Relaxed structures: Pm-3n V3Sn(110) on Fm-3m Al(111)

2 cells of V3Sn(110) on 10 of Al(111), with [001] along [1-21]; the film is strained by +0.9% and −1.1% in the plane and +0.2% along its normal. The learned potential PET-MAD placed the film on the substrate, for up to three pairs of terminations. DFT then relaxed up to 6 Å on each side of the interface, with the rest of the substrate held and the rest of the film rigid, and the same atoms of each slab alone.

The interface (60 Al, 16 Sn and 48 V atoms), relaxed in r2SCAN+rVV10:
124
Lattice="0 4.8717 0 -14.0635 0 0 0 0 40.32" pbc="T T F"
Al -12.659 0.803 7
Al -9.846 0.803 7
Al -7.033 0.803 7
Al -4.221 0.803 7
Al -1.408 0.803 7
Al -11.252 3.239 7
Al -8.44 3.239 7
Al -5.627 3.239 7
Al -2.814 3.239 7
Al -0.002 3.239 7
Al -14.062 1.62 9.318
Al -11.249 1.62 9.318
Al -8.437 1.62 9.318
Al -5.624 1.62 9.318
Al -2.811 1.62 9.318
Al -12.655 4.056 9.318
Al -9.843 4.056 9.318
Al -7.03 4.056 9.318
Al -4.217 4.056 9.318
Al -1.405 4.056 9.318
Al -11.251 0 11.615
Al -8.438 0 11.615
Al -5.625 0 11.615
Al -2.813 0 11.615
Al 0 0 11.615
Al -12.657 2.436 11.615
Al -9.844 2.436 11.615
Al -7.032 2.436 11.615
Al -4.219 2.436 11.615
Al -1.406 2.436 11.615
Al -12.657 0.812 13.911
Al -9.844 0.812 13.911
Al -7.032 0.812 13.911
Al -4.219 0.812 13.911
Al -1.406 0.812 13.911
Al -11.251 3.248 13.911
Al -8.438 3.248 13.911
Al -5.625 3.248 13.911
Al -2.813 3.248 13.911
Al 0 3.248 13.911
Al -8.532 1.724 16.075
Al -6.933 4.165 16.066
Al -11.377 1.583 16.237
Al -5.573 1.659 16.19
Al -4.089 4.03 16.239
Al -9.89 4.087 16.195
Al -2.726 1.601 16.415
Al -12.736 4.027 16.38
Al -0.264 1.077 17.759
Al -1.067 3.509 17.778
Al -7.554 0.786 18.249
Al -7.856 3.222 18.251
Al -11.906 2.076 18.775
Al -4.963 2.056 18.778
Al -10.433 4.499 18.788
Al -3.493 4.5 18.77
Al -2.39 2.018 19.579
Al -13.013 4.472 19.582
Al -9.449 1.994 19.859
Al -5.951 4.42 19.851
V -13.941 2.065 20.308
V -1.465 4.48 20.312
V -6.885 2.008 20.482
V -8.509 4.455 20.485
V -11.265 0.783 21.213
V -4.136 0.835 21.193
V -4.131 3.216 21.21
V -11.272 3.277 21.194
V -1.53 2.048 22.003
V -13.871 4.48 22.006
V -8.522 2.013 22.214
V -6.877 4.454 22.211
Sn -13.01 2.036 22.943
Sn -2.392 4.476 22.944
Sn -5.887 2.019 23.003
Sn -9.512 4.45 23.002
V -10.407 2.017 23.841
V -3.287 2.035 23.816
V -12.112 4.468 23.811
V -4.992 4.456 23.838
V -7.702 0.803 24.716
V -0.665 0.812 24.714
V -7.698 3.24 24.718
V -0.672 3.249 24.71
V -12.09 2.025 25.565
V -5.032 2.023 25.598
V -10.362 4.46 25.6
V -3.304 4.462 25.566
Sn -9.456 2.025 26.435
Sn -2.424 2.025 26.435
Sn -12.973 4.459 26.43
Sn -5.941 4.459 26.43
V -13.864 2.024 27.311
V -6.832 2.024 27.311
V -8.559 4.462 27.312
V -1.528 4.462 27.312
V -11.218 0.806 28.176
V -4.186 0.806 28.176
V -11.219 3.242 28.177
V -4.187 3.242 28.177
V -13.87 4.461 29.047
V -6.838 4.461 29.047
V -8.562 2.024 29.05
V -1.53 2.024 29.05
Sn -12.974 2.025 29.885
Sn -5.943 2.025 29.885
Sn -9.459 4.46 29.883
Sn -2.428 4.46 29.883
V -10.41 2.026 30.833
V -3.379 2.026 30.833
V -12.023 4.462 30.836
V -4.992 4.462 30.836
V -7.7 0.805 31.591
V -0.668 0.805 31.591
V -7.705 3.243 31.594
V -0.673 3.243 31.594
V -12.119 2.025 32.471
V -5.087 2.025 32.471
V -10.31 4.455 32.471
V -3.279 4.455 32.471
Sn -9.452 2.02 33.426
Sn -2.42 2.02 33.426
Sn -12.984 4.461 33.427
Sn -5.952 4.461 33.427

The strained slab of Pm-3n V3Sn(110) alone (16 Sn and 48 V atoms), relaxed in r2SCAN+rVV10:
64
Lattice="0 4.8717 0 -14.0635 0 0 0 0 25.92" pbc="T T F"
V -6.7 1.947 6.43
V -13.732 1.952 6.43
V -8.697 4.387 6.434
V -1.665 4.392 6.434
V -11.207 0.73 7.359
V -4.175 0.728 7.359
V -11.207 3.174 7.359
V -4.175 3.173 7.359
V -8.535 1.952 7.729
V -1.503 1.951 7.729
V -13.882 4.387 7.724
V -6.85 4.388 7.724
Sn -13.059 1.951 8.996
Sn -6.027 1.952 8.996
Sn -9.354 4.388 9.001
Sn -2.322 4.386 9.001
V -10.419 1.951 9.794
V -3.387 1.951 9.794
V -11.994 4.387 9.797
V -4.962 4.388 9.797
V -7.688 0.732 10.755
V -0.657 0.732 10.755
V -7.689 3.171 10.755
V -0.656 3.17 10.755
V -12.066 1.951 11.542
V -5.035 1.95 11.542
V -10.344 4.387 11.55
V -3.312 4.388 11.55
Sn -9.446 1.952 12.423
Sn -2.414 1.952 12.423
Sn -12.964 4.386 12.418
Sn -5.932 4.386 12.418
V -13.854 1.951 13.299
V -6.822 1.951 13.299
V -8.55 4.388 13.301
V -1.518 4.388 13.301
V -11.208 0.733 14.164
V -4.177 0.733 14.164
V -11.209 3.169 14.165
V -4.178 3.169 14.165
V -8.552 1.951 15.039
V -1.52 1.951 15.039
V -13.86 4.388 15.035
V -6.829 4.388 15.035
Sn -12.965 1.952 15.873
Sn -5.933 1.952 15.873
Sn -9.45 4.387 15.871
Sn -2.418 4.387 15.871
V -10.401 1.953 16.822
V -3.369 1.953 16.822
V -12.014 4.388 16.824
V -4.982 4.388 16.824
V -7.69 0.732 17.579
V -0.658 0.732 17.579
V -7.695 3.17 17.582
V -0.664 3.17 17.582
V -12.11 1.952 18.459
V -5.078 1.952 18.459
V -10.301 4.382 18.459
V -3.269 4.382 18.459
Sn -9.442 1.947 19.415
Sn -2.41 1.947 19.415
Sn -12.974 4.388 19.415
Sn -5.942 4.388 19.415

The interface (60 Al, 16 Sn and 48 V atoms), relaxed in r2SCAN+rVV10:
124
Lattice="0 4.8717 0 -14.0635 0 0 0 0 40.32" pbc="T T F"
Al -12.659 0.803 6.802
Al -9.846 0.803 6.802
Al -7.033 0.803 6.802
Al -4.221 0.803 6.802
Al -1.408 0.803 6.802
Al -11.252 3.239 6.802
Al -8.44 3.239 6.802
Al -5.627 3.239 6.802
Al -2.814 3.239 6.802
Al -0.002 3.239 6.802
Al -14.062 1.62 9.12
Al -11.249 1.62 9.12
Al -8.437 1.62 9.12
Al -5.624 1.62 9.12
Al -2.811 1.62 9.12
Al -12.655 4.056 9.12
Al -9.843 4.056 9.12
Al -7.03 4.056 9.12
Al -4.217 4.056 9.12
Al -1.405 4.056 9.12
Al -11.251 0 11.417
Al -8.438 0 11.417
Al -5.625 0 11.417
Al -2.813 0 11.417
Al 0 0 11.417
Al -12.657 2.436 11.417
Al -9.844 2.436 11.417
Al -7.032 2.436 11.417
Al -4.219 2.436 11.417
Al -1.406 2.436 11.417
Al -12.657 0.812 13.713
Al -9.844 0.812 13.713
Al -7.032 0.812 13.713
Al -4.219 0.812 13.713
Al -1.406 0.812 13.713
Al -11.251 3.248 13.713
Al -8.438 3.248 13.713
Al -5.625 3.248 13.713
Al -2.813 3.248 13.713
Al 0 3.248 13.713
Al -11.342 1.62 15.925
Al -2.756 1.587 15.91
Al -4.259 4.044 15.93
Al -9.85 4.062 15.866
Al -14.059 1.609 16.107
Al -5.655 1.634 16.076
Al -1.36 4.029 16.072
Al -7.065 4.081 16.141
Al -8.483 1.625 16.163
Al -12.671 4.037 16.677
Al -3.17 0.167 18.144
Al -3.644 2.614 18.128
Al -10.338 2.786 18.146
Al -10.463 0.336 18.152
Al -12.96 1.54 18.645
Al -5.98 1.443 18.779
Al -7.503 3.914 18.793
Al -0.491 3.972 18.755
Sn -8.539 1.492 19.773
Sn -1.484 1.549 19.769
Al -12.09 3.965 19.777
Al -5.035 3.93 19.862
V -11.198 1.535 20.507
V -4.125 1.467 20.526
V -9.543 3.943 20.462
V -2.492 3.946 20.479
V -13.762 0.277 21.358
V -6.735 0.258 21.375
V -6.751 2.738 21.386
V -13.75 2.767 21.364
V -4.112 3.936 22.218
V -11.167 3.953 22.179
V -9.492 1.515 22.258
V -2.45 1.507 22.26
Sn -12.062 1.515 23.115
Sn -5.029 1.501 23.117
Sn -1.508 3.946 23.073
Sn -8.564 3.95 23.072
V -7.646 1.513 23.942
V -0.608 1.51 23.947
V -5.962 3.937 23.933
V -12.98 3.95 23.936
V -10.306 0.292 24.832
V -3.264 0.283 24.834
V -10.301 2.729 24.833
V -3.266 2.729 24.833
V -12.965 1.509 25.688
V -5.933 1.509 25.688
V -7.658 3.942 25.69
V -0.626 3.942 25.69
Sn -8.557 1.508 26.564
Sn -1.525 1.508 26.564
Sn -12.071 3.945 26.569
Sn -5.039 3.945 26.569
V -11.174 1.51 27.447
V -4.143 1.51 27.447
V -9.447 3.944 27.445
V -2.416 3.944 27.445
V -13.847 0.273 28.247
V -6.815 0.273 28.247
V -13.846 2.744 28.247
V -6.814 2.744 28.247
V -9.46 1.51 29.211
V -2.429 1.51 29.211
V -11.157 3.943 29.185
V -4.125 3.943 29.185
Sn -12.135 1.508 29.964
Sn -5.103 1.508 29.964
Sn -8.525 3.946 30.004
Sn -1.493 3.946 30.004
V -13.015 3.945 31.012
V -5.983 3.945 31.012
V -7.633 1.51 31.122
V -0.601 1.51 31.122
V -10.336 0.327 31.657
V -3.304 0.327 31.657
V -10.33 2.689 31.656
V -3.298 2.689 31.656
V -7.587 3.936 32.54
V -0.556 3.936 32.54
V -12.769 1.502 32.565
V -5.737 1.502 32.565
Sn -11.977 3.938 33.603
Sn -4.945 3.938 33.603

The strained slab of Pm-3n V3Sn(110) alone (16 Sn and 48 V atoms), relaxed in r2SCAN+rVV10:
64
Lattice="0 4.8717 0 -14.0635 0 0 0 0 28" pbc="T T F"
Sn -8.38 1.371 6.952
Sn -1.35 1.595 6.952
V -11.101 1.136 7.984
V -4.069 1.839 7.985
V -9.103 3.8 7.952
V -2.071 4.037 7.952
V -13.794 0.239 8.868
V -6.789 0.167 8.91
V -6.765 2.736 8.869
V -13.824 2.809 8.911
V -4.097 3.867 9.411
V -11.129 3.984 9.41
V -9.463 1.444 9.515
V -2.431 1.536 9.516
Sn -4.982 1.449 10.538
Sn -12.014 1.53 10.537
Sn -8.613 3.881 10.583
Sn -1.581 3.971 10.583
V -7.614 1.439 11.383
V -0.583 1.541 11.383
V -5.964 3.894 11.352
V -12.996 3.957 11.352
V -10.322 0.275 12.286
V -3.295 0.275 12.321
V -10.325 2.702 12.321
V -3.289 2.702 12.286
V -12.973 1.488 13.123
V -5.942 1.488 13.123
V -7.666 3.922 13.125
V -0.635 3.922 13.125
Sn -8.566 1.487 13.999
Sn -1.534 1.487 13.999
Sn -12.079 3.924 14.004
Sn -5.048 3.924 14.004
V -11.183 1.489 14.882
V -4.151 1.489 14.882
V -9.456 3.923 14.88
V -2.424 3.923 14.88
V -13.855 0.253 15.682
V -6.824 0.253 15.682
V -13.854 2.723 15.682
V -6.823 2.723 15.682
V -9.469 1.49 16.646
V -2.438 1.49 16.646
V -11.166 3.923 16.62
V -4.134 3.923 16.62
Sn -12.143 1.487 17.399
Sn -5.112 1.487 17.399
Sn -8.534 3.925 17.439
Sn -1.502 3.925 17.439
V -13.024 3.925 18.447
V -5.992 3.925 18.447
V -7.641 1.489 18.557
V -0.61 1.489 18.557
V -10.345 0.306 19.092
V -3.313 0.306 19.092
V -10.338 2.668 19.091
V -3.307 2.668 19.091
V -12.778 1.481 20
V -5.746 1.481 20
V -7.596 3.915 19.975
V -0.564 3.915 19.975
Sn -11.985 3.917 21.038
Sn -4.954 3.917 21.038
